Relaxed structures from a DFT study of these cases:
- methylsilane adsorbed on amorphous Si2N2O with 1.7 NH2, 3.4 OH and 3.4 NH per nm²
- the reaction O-H* + SiH3Me → O-SiH2Me* + H2 (SiH3Me = methylsilane) on amorphous Si2N2O with 1.7 NH2, 3.4 OH and 3.4 NH per nm²
- the reaction N-H* + SiH3Me → N-SiH2Me* + H2 (SiH3Me = methylsilane) on amorphous Si2N2O with 1.7 NH2, 3.4 OH and 3.4 NH per nm²

They can include metastable forms and reference structures, such as a clean host or a free molecule. Learned potentials proposed many of the starting structures, and made any amorphous part.

A slab (CH30N38O18Si36), relaxed in r2SCAN+rVV10 with the first 43 atoms held:
123
Lattice="10.922 0 0 0.0679 10.7905 0 0 0 30" pbc="T T F"
H 0.708 9.594 6
H 10.115 7.177 6.79
N 0.896 10.101 6.853
H 7.608 5.787 6.981
H 4.85 7.588 7.139
H 3.106 3.447 7.18
H 0.412 4.178 7.15
H 6.426 8.573 7.28
H 3.903 5.499 7.486
H 7.761 3.693 7.649
O 9.733 1.228 7.785
H 4.053 0.94 7.923
N 7.094 8.241 7.956
Si 10.594 10.637 7.956
N 2.712 3.195 8.079
Si 4.576 6.609 8.206
Si 7.427 6.565 8.23
Si 10.137 7.73 8.165
N 9.49 9.339 8.226
N 7.232 0.273 8.261
Si 1.631 9.395 8.302
H 3.095 9.39 8.338
N 7.762 3.068 8.436
Si 1.142 3.917 8.402
H 6.286 0.528 8.525
Si 8.35 1.5 8.583
N 0.922 7.84 8.628
Si 3.59 1.934 8.909
Si 7.85 9.495 8.861
N 6.018 6.035 9.082
N 8.939 6.819 9.06
N 0.775 10.541 9.269
N 3.588 7.161 9.469
O 0.424 2.97 9.571
N 1.164 5.246 9.554
Si 1.85 6.815 9.665
O 4.874 2.335 9.835
O 2.588 1.441 10.069
Si 8.107 3.356 10.133
N 8.503 1.684 10.304
N 9.365 4.446 10.44
Si 9.002 6.091 10.548
Si 0.161 4.258 10.594
Si 1.457 0.44 10.608
N 7.654 9.66 10.61
Si 6.163 5.467 10.73
N 6.687 3.829 10.953
Si 3.831 7.174 11.187
Si 7.767 0.539 11.258
Si 5.567 2.568 11.289
O 10.335 6.609 11.291
N 2.1 7.255 11.346
O 2.448 10.033 11.268
N 7.524 6.308 11.393
O 4.796 5.891 11.498
N 0.434 1.041 11.889
N 6.267 1.113 11.974
O 4.384 8.374 12.137
Si 1.802 8.78 12.065
N 0.132 9.109 12.076
O 4.592 3.364 12.292
N 0.421 4.021 12.321
Si 7.96 9.207 12.316
N 8.797 10.727 12.538
Si 10.424 7.639 12.555
Si 10.465 10.614 12.684
Si 0.834 2.422 12.867
Si 8.012 6.409 13.036
N 8.825 7.915 12.976
N 2.452 2.234 13.334
Si 5.915 0.174 13.446
N 6.624 9.33 13.4
Si 3.688 3.371 13.604
Si 10.746 5.072 13.719
N 0.365 6.74 13.705
N 2.304 8.679 13.717
Si 3.976 8.976 13.652
N 8.985 5.153 13.768
N 4.303 10.68 13.752
O 3.202 4.821 14.114
O 10.897 2.151 14.258
N 6.87 6.452 14.291
O 10.717 10.474 14.315
Si 3.245 1.128 14.417
O 6.594 0.966 14.723
Si 6.439 8.092 14.683
O 6.812 3.685 14.807
Si 1.373 7.673 14.78
N 4.384 2.412 14.873
N 4.768 8.196 14.937
Si 7.685 5.052 14.985
N 0.631 4.563 15.146
Si 0.332 0.885 15.229
H 4.235 7.43 15.349
Si 6.037 2.363 15.367
N 2.014 0.677 15.519
Si 2.262 5.013 15.467
H 10.779 9.087 15.522
H 0.342 3.695 15.566
N 2.361 6.683 15.779
O 0.504 8.478 15.904
O 7.375 8.472 15.977
H 7.37 9.406 16.207
H 2.281 10.737 16.195
H 3.37 3.396 16.476
H 9.544 1.04 16.647
N 8.042 5.244 16.626
O 10.505 1.001 16.66
O 2.836 4.165 16.728
H 2.221 6.925 16.755
H 8.473 6.113 16.913
N 6.368 2.303 17.04
H 5.26 10.246 17.146
H 8.405 4.465 17.155
H 3.055 9.333 17.437
H 5.155 7.115 17.5
H 5.995 1.538 17.583
H 6.288 3.167 17.559
Si 4.408 9.424 18.049
C 5.113 7.734 18.395
H 6.127 7.812 18.789
H 4.497 7.221 19.137
H 4.268 10.188 19.318

A slab (CH30N38O18Si36), relaxed in r2SCAN+rVV10 with the first 43 atoms held:
123
Lattice="10.922 0 0 0.0679 10.7905 0 0 0 30" pbc="T T F"
H 0.708 9.594 6
H 10.115 7.177 6.79
N 0.896 10.101 6.853
H 7.608 5.787 6.981
H 4.85 7.588 7.139
H 3.106 3.447 7.18
H 0.412 4.178 7.15
H 6.426 8.573 7.28
H 3.903 5.499 7.486
H 7.761 3.693 7.649
O 9.733 1.228 7.785
H 4.053 0.94 7.923
N 7.094 8.241 7.956
Si 10.594 10.637 7.956
N 2.712 3.195 8.079
Si 4.576 6.609 8.206
Si 7.427 6.565 8.23
Si 10.137 7.73 8.165
N 9.49 9.339 8.226
N 7.232 0.273 8.261
Si 1.631 9.395 8.302
H 3.095 9.39 8.338
N 7.762 3.068 8.436
Si 1.142 3.917 8.402
H 6.286 0.528 8.525
Si 8.35 1.5 8.583
N 0.922 7.84 8.628
Si 3.59 1.934 8.909
Si 7.85 9.495 8.861
N 6.018 6.035 9.082
N 8.939 6.819 9.06
N 0.775 10.541 9.269
N 3.588 7.161 9.469
O 0.424 2.97 9.571
N 1.164 5.246 9.554
Si 1.85 6.815 9.665
O 4.874 2.335 9.835
O 2.588 1.441 10.069
Si 8.107 3.356 10.133
N 8.503 1.684 10.304
N 9.365 4.446 10.44
Si 9.002 6.091 10.548
Si 0.161 4.258 10.594
Si 1.458 0.44 10.608
N 7.65 9.656 10.613
Si 6.162 5.466 10.729
N 6.686 3.828 10.954
Si 3.834 7.177 11.188
Si 7.764 0.536 11.253
Si 5.567 2.564 11.29
O 10.338 6.607 11.289
N 2.103 7.257 11.347
O 2.452 10.036 11.269
N 7.522 6.31 11.388
O 4.796 5.891 11.498
N 0.432 1.04 11.885
N 6.264 1.106 11.965
O 4.39 8.374 12.143
Si 1.807 8.782 12.067
N 0.136 9.109 12.072
O 4.6 3.36 12.303
N 0.424 4.018 12.321
Si 7.957 9.212 12.327
Si 10.425 7.641 12.549
N 8.797 10.73 12.533
Si 10.464 10.614 12.678
Si 0.835 2.416 12.867
Si 8.002 6.416 13.03
N 8.826 7.916 12.972
N 2.452 2.228 13.33
N 6.637 9.339 13.432
Si 5.927 0.186 13.457
Si 3.681 3.373 13.605
Si 10.748 5.072 13.704
N 8.985 5.153 13.746
N 0.364 6.741 13.699
N 2.308 8.683 13.719
Si 3.986 8.979 13.661
N 4.313 10.688 13.762
O 3.175 4.819 14.106
O 10.904 2.148 14.263
N 6.881 6.455 14.297
O 10.716 10.471 14.307
Si 3.244 1.129 14.421
O 6.613 1.033 14.687
Si 6.446 8.1 14.718
Si 1.371 7.674 14.775
N 4.362 2.425 14.892
O 6.733 3.759 14.904
Si 7.72 5.051 14.979
N 4.772 8.21 14.952
Si 0.328 0.875 15.23
N 0.602 4.574 15.154
Si 6.013 2.374 15.39
H 4.248 7.454 15.388
N 2.012 0.674 15.52
H 0.332 3.68 15.532
Si 2.243 5.013 15.465
H 10.782 9.1 15.507
N 2.344 6.679 15.779
O 0.489 8.475 15.894
O 7.332 8.526 16.028
H 2.279 10.744 16.206
H 3.346 3.379 16.434
H 7.801 7.798 16.45
N 8.335 5.227 16.556
H 9.316 5.463 16.637
H 9.542 0.884 16.652
O 10.5 0.967 16.66
O 2.812 4.141 16.714
H 5.312 5.88 16.791
H 2.229 6.923 16.756
N 6.317 2.206 17.059
H 8.086 4.527 17.241
H 6.251 1.279 17.455
H 5.951 2.889 17.707
Si 5.135 6.01 18.261
H 3.742 6.435 18.542
H 6.24 8.199 18.519
H 7.374 6.887 18.842
H 5.331 4.656 18.853
C 6.346 7.223 18.994
H 6.179 7.338 20.066

A slab (CH30N38O18Si36), relaxed in r2SCAN+rVV10 with the first 43 atoms held:
123
Lattice="10.922 0 0 0.0679 10.7905 0 0 0 30" pbc="T T F"
H 0.708 9.594 6
H 10.115 7.177 6.79
N 0.896 10.101 6.853
H 7.608 5.787 6.981
H 4.85 7.588 7.139
H 3.106 3.447 7.18
H 0.412 4.178 7.15
H 6.426 8.573 7.28
H 3.903 5.499 7.486
H 7.761 3.693 7.649
O 9.733 1.228 7.785
H 4.053 0.94 7.923
N 7.094 8.241 7.956
Si 10.594 10.637 7.956
N 2.712 3.195 8.079
Si 4.576 6.609 8.206
Si 7.427 6.565 8.23
Si 10.137 7.73 8.165
N 9.49 9.339 8.226
N 7.232 0.273 8.261
Si 1.631 9.395 8.302
H 3.095 9.39 8.338
N 7.762 3.068 8.436
Si 1.142 3.917 8.402
H 6.286 0.528 8.525
Si 8.35 1.5 8.583
N 0.922 7.84 8.628
Si 3.59 1.934 8.909
Si 7.85 9.495 8.861
N 6.018 6.035 9.082
N 8.939 6.819 9.06
N 0.775 10.541 9.269
N 3.588 7.161 9.469
O 0.424 2.97 9.571
N 1.164 5.246 9.554
Si 1.85 6.815 9.665
O 4.874 2.335 9.835
O 2.588 1.441 10.069
Si 8.107 3.356 10.133
N 8.503 1.684 10.304
N 9.365 4.446 10.44
Si 9.002 6.091 10.548
Si 0.161 4.258 10.594
Si 1.458 0.44 10.607
N 7.651 9.657 10.613
Si 6.162 5.466 10.729
N 6.686 3.828 10.955
Si 3.834 7.177 11.188
Si 7.765 0.536 11.253
Si 5.567 2.564 11.289
O 10.339 6.605 11.288
N 2.103 7.256 11.347
O 2.452 10.036 11.269
N 7.522 6.309 11.39
O 4.796 5.89 11.499
N 0.433 1.041 11.884
N 6.264 1.105 11.963
O 4.39 8.375 12.14
Si 1.807 8.782 12.065
N 0.136 9.108 12.065
O 4.599 3.356 12.304
N 0.422 4.017 12.322
Si 7.958 9.213 12.326
Si 10.425 7.641 12.546
N 8.799 10.73 12.533
Si 10.466 10.612 12.675
Si 0.833 2.415 12.868
Si 8.003 6.418 13.033
N 8.827 7.917 12.97
N 2.45 2.229 13.333
N 6.636 9.34 13.429
Si 5.925 0.186 13.454
Si 3.681 3.371 13.607
Si 10.745 5.072 13.705
N 8.983 5.153 13.749
N 0.362 6.741 13.7
N 2.307 8.682 13.717
Si 3.985 8.979 13.658
N 4.311 10.687 13.76
O 3.18 4.819 14.108
O 10.903 2.143 14.265
N 6.883 6.46 14.302
O 10.727 10.463 14.301
Si 3.243 1.128 14.422
O 6.609 1.032 14.683
Si 6.447 8.107 14.717
Si 1.372 7.674 14.772
N 4.36 2.424 14.896
O 6.729 3.758 14.89
N 4.77 8.206 14.947
Si 7.714 5.051 14.98
Si 0.328 0.869 15.228
N 0.605 4.571 15.151
Si 6.013 2.374 15.386
H 4.247 7.447 15.379
N 2.012 0.671 15.523
H 0.327 3.684 15.54
Si 2.243 5.012 15.462
H 10.774 9.083 15.526
N 2.346 6.679 15.779
O 0.499 8.471 15.902
O 7.344 8.564 16.008
H 2.278 10.733 16.2
H 3.342 3.38 16.441
H 9.537 0.868 16.643
N 8.29 5.199 16.572
H 7.652 7.843 16.566
O 10.495 0.954 16.656
O 2.81 4.145 16.718
H 9.228 5.552 16.703
H 5.294 5.931 16.764
H 2.192 6.917 16.753
N 6.334 2.207 17.052
H 8.101 4.443 17.216
H 6.266 1.283 17.452
H 5.999 2.901 17.704
Si 5.382 6.071 18.239
H 6.47 7.028 18.567
H 3.482 7.613 18.588
H 5.772 4.744 18.793
H 2.978 5.916 18.764
C 3.768 6.636 18.982
H 3.854 6.73 20.066

A slab (CH30N38O18Si36), relaxed in r2SCAN+rVV10 with the first 43 atoms held:
123
Lattice="10.922 0 0 0.0679 10.7905 0 0 0 30" pbc="T T F"
H 0.708 9.594 6
H 10.115 7.177 6.79
N 0.896 10.101 6.853
H 7.608 5.787 6.981
H 4.85 7.588 7.139
H 3.106 3.447 7.18
H 0.412 4.178 7.15
H 6.426 8.573 7.28
H 3.903 5.499 7.486
H 7.761 3.693 7.649
O 9.733 1.228 7.785
H 4.053 0.94 7.923
N 7.094 8.241 7.956
Si 10.594 10.637 7.956
N 2.712 3.195 8.079
Si 4.576 6.609 8.206
Si 7.427 6.565 8.23
Si 10.137 7.73 8.165
N 9.49 9.339 8.226
N 7.232 0.273 8.261
Si 1.631 9.395 8.302
H 3.095 9.39 8.338
N 7.762 3.068 8.436
Si 1.142 3.917 8.402
H 6.286 0.528 8.525
Si 8.35 1.5 8.583
N 0.922 7.84 8.628
Si 3.59 1.934 8.909
Si 7.85 9.495 8.861
N 6.018 6.035 9.082
N 8.939 6.819 9.06
N 0.775 10.541 9.269
N 3.588 7.161 9.469
O 0.424 2.97 9.571
N 1.164 5.246 9.554
Si 1.85 6.815 9.665
O 4.874 2.335 9.835
O 2.588 1.441 10.069
Si 8.107 3.356 10.133
N 8.503 1.684 10.304
N 9.365 4.446 10.44
Si 9.002 6.091 10.548
Si 0.161 4.258 10.594
Si 1.457 0.441 10.607
N 7.65 9.658 10.614
Si 6.161 5.466 10.729
N 6.686 3.828 10.955
Si 3.834 7.179 11.187
Si 7.764 0.537 11.255
Si 5.566 2.565 11.29
O 10.337 6.606 11.29
N 2.103 7.257 11.347
O 2.45 10.037 11.27
N 7.522 6.309 11.386
O 4.797 5.894 11.5
N 0.43 1.042 11.883
N 6.265 1.109 11.971
O 4.389 8.38 12.137
Si 1.804 8.782 12.065
N 0.133 9.108 12.068
O 4.596 3.361 12.3
N 0.421 4.018 12.322
Si 7.958 9.215 12.328
Si 10.424 7.641 12.549
N 8.798 10.732 12.536
Si 10.465 10.614 12.677
Si 0.832 2.415 12.869
Si 8.001 6.415 13.027
N 8.825 7.915 12.972
N 2.45 2.227 13.33
N 6.638 9.345 13.435
Si 5.927 0.192 13.465
Si 3.677 3.372 13.603
Si 10.749 5.073 13.706
N 0.365 6.741 13.699
N 2.306 8.685 13.718
Si 3.983 8.983 13.656
N 8.984 5.155 13.752
N 4.313 10.688 13.768
O 3.175 4.821 14.103
O 10.9 2.147 14.264
N 6.87 6.453 14.285
O 10.727 10.466 14.302
Si 3.242 1.13 14.427
O 6.608 1.039 14.698
Si 6.445 8.099 14.707
Si 1.372 7.676 14.775
N 4.36 2.428 14.89
O 6.733 3.767 14.921
N 4.769 8.193 14.935
Si 7.716 5.062 14.981
Si 0.327 0.873 15.231
N 0.606 4.574 15.155
H 4.238 7.422 15.337
Si 6.007 2.381 15.399
N 2.01 0.682 15.527
H 0.331 3.683 15.539
Si 2.246 5.014 15.464
H 10.771 9.088 15.513
N 2.352 6.682 15.777
O 0.481 8.464 15.895
O 7.332 8.511 16.02
H 2.281 10.754 16.216
H 3.332 3.375 16.445
H 7.752 7.765 16.463
H 9.534 0.87 16.647
N 8.292 5.286 16.566
O 10.492 0.957 16.657
O 2.826 4.157 16.717
H 9.256 5.574 16.665
H 2.228 6.932 16.752
N 6.303 2.236 17.073
H 5.129 10.258 17.092
H 8.059 4.597 17.267
H 6.154 1.327 17.488
H 5.131 7.134 17.51
H 2.966 9.272 17.458
H 5.948 2.951 17.693
Si 4.332 9.43 18.03
C 5.098 7.768 18.396
H 6.119 7.892 18.76
H 4.523 7.25 19.167
H 4.187 10.202 19.295

A slab (CH30N38O18Si36), relaxed in r2SCAN+rVV10 with the first 43 atoms held:
123
Lattice="10.922 0 0 0.0679 10.7905 0 0 0 30" pbc="T T F"
H 0.708 9.594 6
H 10.115 7.177 6.79
N 0.896 10.101 6.853
H 7.608 5.787 6.981
H 4.85 7.588 7.139
H 3.106 3.447 7.18
H 0.412 4.178 7.15
H 6.426 8.573 7.28
H 3.903 5.499 7.486
H 7.761 3.693 7.649
O 9.733 1.228 7.785
H 4.053 0.94 7.923
N 7.094 8.241 7.956
Si 10.594 10.637 7.956
N 2.712 3.195 8.079
Si 4.576 6.609 8.206
Si 7.427 6.565 8.23
Si 10.137 7.73 8.165
N 9.49 9.339 8.226
N 7.232 0.273 8.261
Si 1.631 9.395 8.302
H 3.095 9.39 8.338
N 7.762 3.068 8.436
Si 1.142 3.917 8.402
H 6.286 0.528 8.525
Si 8.35 1.5 8.583
N 0.922 7.84 8.628
Si 3.59 1.934 8.909
Si 7.85 9.495 8.861
N 6.018 6.035 9.082
N 8.939 6.819 9.06
N 0.775 10.541 9.269
N 3.588 7.161 9.469
O 0.424 2.97 9.571
N 1.164 5.246 9.554
Si 1.85 6.815 9.665
O 4.874 2.335 9.835
O 2.588 1.441 10.069
Si 8.107 3.356 10.133
N 8.503 1.684 10.304
N 9.365 4.446 10.44
Si 9.002 6.091 10.548
Si 0.161 4.258 10.594
Si 1.459 0.439 10.607
N 7.655 9.655 10.611
Si 6.164 5.468 10.731
N 6.687 3.829 10.955
Si 3.833 7.174 11.188
Si 7.765 0.535 11.253
Si 5.567 2.564 11.29
O 10.338 6.612 11.284
N 2.102 7.257 11.347
O 2.453 10.036 11.27
N 7.524 6.313 11.396
O 4.797 5.89 11.5
N 0.431 1.039 11.884
N 6.263 1.103 11.96
O 4.386 8.369 12.145
Si 1.811 8.782 12.07
N 0.14 9.11 12.08
O 4.596 3.357 12.302
N 0.427 4.018 12.317
Si 7.958 9.207 12.321
Si 10.431 7.638 12.549
N 8.797 10.727 12.534
Si 10.464 10.615 12.679
Si 0.835 2.417 12.861
Si 8.012 6.418 13.04
N 8.835 7.92 12.981
N 2.451 2.224 13.328
Si 5.924 0.177 13.449
N 6.631 9.328 13.415
Si 3.68 3.369 13.606
N 8.99 5.149 13.742
Si 10.75 5.066 13.704
N 0.371 6.731 13.693
N 2.31 8.677 13.723
Si 3.986 8.974 13.665
N 4.31 10.681 13.76
O 3.178 4.815 14.112
O 10.896 2.156 14.252
N 6.915 6.468 14.329
O 10.717 10.483 14.313
Si 3.242 1.124 14.418
O 6.608 1.02 14.679
Si 6.443 8.105 14.728
O 6.716 3.75 14.825
Si 1.373 7.664 14.773
N 4.359 2.417 14.89
Si 7.723 5.023 14.976
N 4.773 8.208 14.959
N 0.607 4.567 15.149
Si 0.327 0.897 15.229
Si 6.016 2.375 15.363
H 4.251 7.453 15.399
H 10.859 9.168 15.433
N 2.008 0.68 15.521
Si 2.244 5.006 15.469
H 0.313 3.698 15.563
N 2.34 6.674 15.783
O 0.467 8.479 15.865
O 7.244 8.58 16.075
H 8.158 8.296 16.157
H 2.272 10.759 16.217
H 3.341 3.373 16.45
H 9.536 0.987 16.646
N 8.305 5.04 16.564
O 10.498 1 16.658
O 2.806 4.137 16.721
H 9.215 5.429 16.761
H 5.298 5.882 16.764
H 2.244 6.923 16.761
N 6.361 2.242 17.03
H 8.103 4.244 17.152
H 6.301 1.32 17.439
H 5.986 2.929 17.67
Si 5.165 5.977 18.239
H 3.788 6.431 18.562
H 6.319 8.129 18.563
H 5.325 4.601 18.79
H 7.433 6.782 18.77
C 6.423 7.129 18.987
H 6.298 7.191 20.069

A slab (CH30N38O18Si36), relaxed in r2SCAN+rVV10 with the first 43 atoms held:
123
Lattice="10.922 0 0 0.0679 10.7905 0 0 0 30" pbc="T T F"
H 0.708 9.594 6
H 10.115 7.177 6.79
N 0.896 10.101 6.853
H 7.608 5.787 6.981
H 4.85 7.588 7.139
H 3.106 3.447 7.18
H 0.412 4.178 7.15
H 6.426 8.573 7.28
H 3.903 5.499 7.486
H 7.761 3.693 7.649
O 9.733 1.228 7.785
H 4.053 0.94 7.923
N 7.094 8.241 7.956
Si 10.594 10.637 7.956
N 2.712 3.195 8.079
Si 4.576 6.609 8.206
Si 7.427 6.565 8.23
Si 10.137 7.73 8.165
N 9.49 9.339 8.226
N 7.232 0.273 8.261
Si 1.631 9.395 8.302
H 3.095 9.39 8.338
N 7.762 3.068 8.436
Si 1.142 3.917 8.402
H 6.286 0.528 8.525
Si 8.35 1.5 8.583
N 0.922 7.84 8.628
Si 3.59 1.934 8.909
Si 7.85 9.495 8.861
N 6.018 6.035 9.082
N 8.939 6.819 9.06
N 0.775 10.541 9.269
N 3.588 7.161 9.469
O 0.424 2.97 9.571
N 1.164 5.246 9.554
Si 1.85 6.815 9.665
O 4.874 2.335 9.835
O 2.588 1.441 10.069
Si 8.107 3.356 10.133
N 8.503 1.684 10.304
N 9.365 4.446 10.44
Si 9.002 6.091 10.548
Si 0.161 4.258 10.594
Si 1.457 0.441 10.608
N 7.652 9.657 10.613
Si 6.162 5.467 10.729
N 6.686 3.828 10.954
Si 3.834 7.178 11.187
Si 7.764 0.536 11.254
Si 5.567 2.565 11.29
O 10.337 6.606 11.291
N 2.103 7.256 11.347
O 2.45 10.036 11.27
N 7.523 6.309 11.389
O 4.796 5.893 11.499
N 0.431 1.041 11.885
N 6.264 1.106 11.966
O 4.389 8.381 12.133
Si 1.804 8.782 12.065
N 0.134 9.108 12.07
O 4.6 3.359 12.303
N 0.422 4.019 12.322
Si 7.958 9.213 12.326
N 8.797 10.731 12.535
Si 10.424 7.641 12.55
Si 10.465 10.614 12.679
Si 0.833 2.416 12.868
Si 8.003 6.415 13.031
N 8.825 7.915 12.973
N 2.451 2.228 13.33
N 6.636 9.341 13.43
Si 5.926 0.188 13.458
Si 3.68 3.373 13.605
Si 10.748 5.072 13.708
N 0.364 6.742 13.702
N 2.307 8.682 13.716
Si 3.984 8.979 13.653
N 8.984 5.153 13.754
N 4.312 10.687 13.768
O 3.178 4.822 14.104
O 10.897 2.148 14.26
N 6.878 6.456 14.295
O 10.722 10.468 14.306
Si 3.241 1.131 14.426
O 6.611 1.033 14.689
Si 6.444 8.099 14.708
Si 1.375 7.674 14.775
N 4.361 2.427 14.894
O 6.728 3.762 14.907
N 4.77 8.193 14.931
Si 7.715 5.056 14.983
Si 0.324 0.878 15.23
N 0.609 4.573 15.154
Si 6.012 2.374 15.393
H 4.239 7.451 15.382
N 2.006 0.689 15.524
H 0.33 3.687 15.546
Si 2.248 5.012 15.464
H 10.79 9.099 15.516
N 2.351 6.68 15.782
O 0.498 8.474 15.9
O 7.318 8.547 16.019
H 2.217 0.004 16.242
H 3.339 3.373 16.432
H 7.69 7.818 16.527
N 8.282 5.253 16.572
H 9.539 0.864 16.658
O 10.495 0.964 16.659
O 2.824 4.147 16.713
H 9.233 5.575 16.69
H 2.202 6.915 16.758
H 4.525 9.97 16.755
N 6.322 2.203 17.06
H 8.059 4.547 17.258
H 6.333 1.272 17.45
H 5.94 2.859 17.725
C 4.226 10.064 17.802
H 3.296 9.506 17.938
H 3.962 0.321 18.037
H 5.821 7.931 18.585
H 6.833 10.12 18.728
Si 5.567 9.359 18.898
H 5.169 9.457 20.326

A slab (CH28N38O18Si36), relaxed in r2SCAN+rVV10 with the first 43 atoms held:
121
Lattice="10.922 0 0 0.0679 10.7905 0 0 0 30" pbc="T T F"
H 0.708 9.594 6
H 10.115 7.177 6.79
N 0.896 10.101 6.853
H 7.609 5.787 6.981
H 4.85 7.588 7.139
H 3.106 3.447 7.18
H 0.412 4.178 7.151
H 6.426 8.573 7.281
H 3.903 5.499 7.486
H 7.761 3.693 7.649
O 9.733 1.228 7.785
H 4.053 0.94 7.923
N 7.094 8.241 7.956
Si 10.594 10.637 7.956
N 2.712 3.195 8.079
Si 4.576 6.609 8.206
Si 7.427 6.565 8.23
Si 10.137 7.73 8.165
N 9.49 9.339 8.226
N 7.232 0.273 8.261
Si 1.631 9.395 8.302
H 3.095 9.39 8.338
N 7.762 3.069 8.437
Si 1.142 3.917 8.402
H 6.286 0.528 8.525
Si 8.35 1.501 8.583
N 0.922 7.84 8.628
Si 3.59 1.934 8.909
Si 7.85 9.495 8.861
N 6.018 6.035 9.082
N 8.939 6.819 9.06
N 0.775 10.541 9.269
N 3.588 7.161 9.469
O 0.424 2.97 9.571
N 1.164 5.246 9.554
Si 1.85 6.815 9.665
O 4.874 2.335 9.835
O 2.588 1.441 10.069
Si 8.107 3.356 10.133
N 8.503 1.684 10.305
N 9.365 4.446 10.44
Si 9.002 6.091 10.548
Si 0.161 4.258 10.594
Si 1.458 0.44 10.608
N 7.653 9.658 10.611
Si 6.163 5.466 10.73
N 6.686 3.828 10.955
Si 3.832 7.174 11.189
Si 7.765 0.537 11.255
Si 5.566 2.565 11.29
O 10.337 6.607 11.29
N 2.102 7.256 11.347
O 2.451 10.035 11.271
N 7.523 6.311 11.389
O 4.796 5.89 11.499
N 0.431 1.041 11.884
N 6.264 1.106 11.969
O 4.384 8.37 12.147
Si 1.805 8.781 12.066
N 0.134 9.108 12.068
O 4.591 3.357 12.297
N 0.42 4.02 12.321
Si 7.959 9.21 12.32
N 8.797 10.729 12.536
Si 10.426 7.64 12.55
Si 10.465 10.613 12.677
Si 0.83 2.418 12.866
Si 8.007 6.417 13.031
N 8.828 7.918 12.973
N 2.447 2.226 13.333
N 6.631 9.331 13.415
Si 5.921 0.178 13.453
Si 3.678 3.369 13.603
Si 10.742 5.072 13.713
N 0.363 6.741 13.703
N 2.301 8.681 13.721
Si 3.976 8.975 13.663
N 8.981 5.158 13.756
N 4.308 10.681 13.762
O 3.183 4.818 14.105
O 10.894 2.147 14.258
N 6.878 6.465 14.292
O 10.726 10.466 14.304
Si 3.24 1.126 14.421
O 6.603 1.006 14.7
Si 6.435 8.101 14.699
O 6.742 3.734 14.812
Si 1.37 7.671 14.78
N 4.365 2.417 14.885
Si 7.691 5.05 14.975
N 4.764 8.204 14.956
N 0.616 4.567 15.147
Si 0.326 0.879 15.225
Si 6.021 2.377 15.363
H 4.239 7.44 15.379
N 2.009 0.674 15.525
Si 2.25 5.01 15.463
H 10.776 9.086 15.523
H 0.318 3.704 15.573
N 2.354 6.679 15.778
O 0.497 8.474 15.907
O 7.315 8.522 16.003
H 2.276 10.738 16.204
H 3.347 3.379 16.447
O 10.478 0.985 16.648
H 9.519 1.06 16.601
N 8.149 5.151 16.598
O 2.823 4.15 16.717
H 2.234 6.92 16.756
H 8.894 5.775 16.868
N 6.369 2.282 17.033
H 8.149 4.307 17.152
H 6.219 1.391 17.487
H 6.057 3.032 17.634
Si 7.019 8.852 17.578
H 6.258 10.131 17.685
H 9.256 9.79 18.073
H 6.164 7.791 18.171
H 9.204 8.061 18.385
C 8.634 8.988 18.475
H 8.471 9.184 19.537
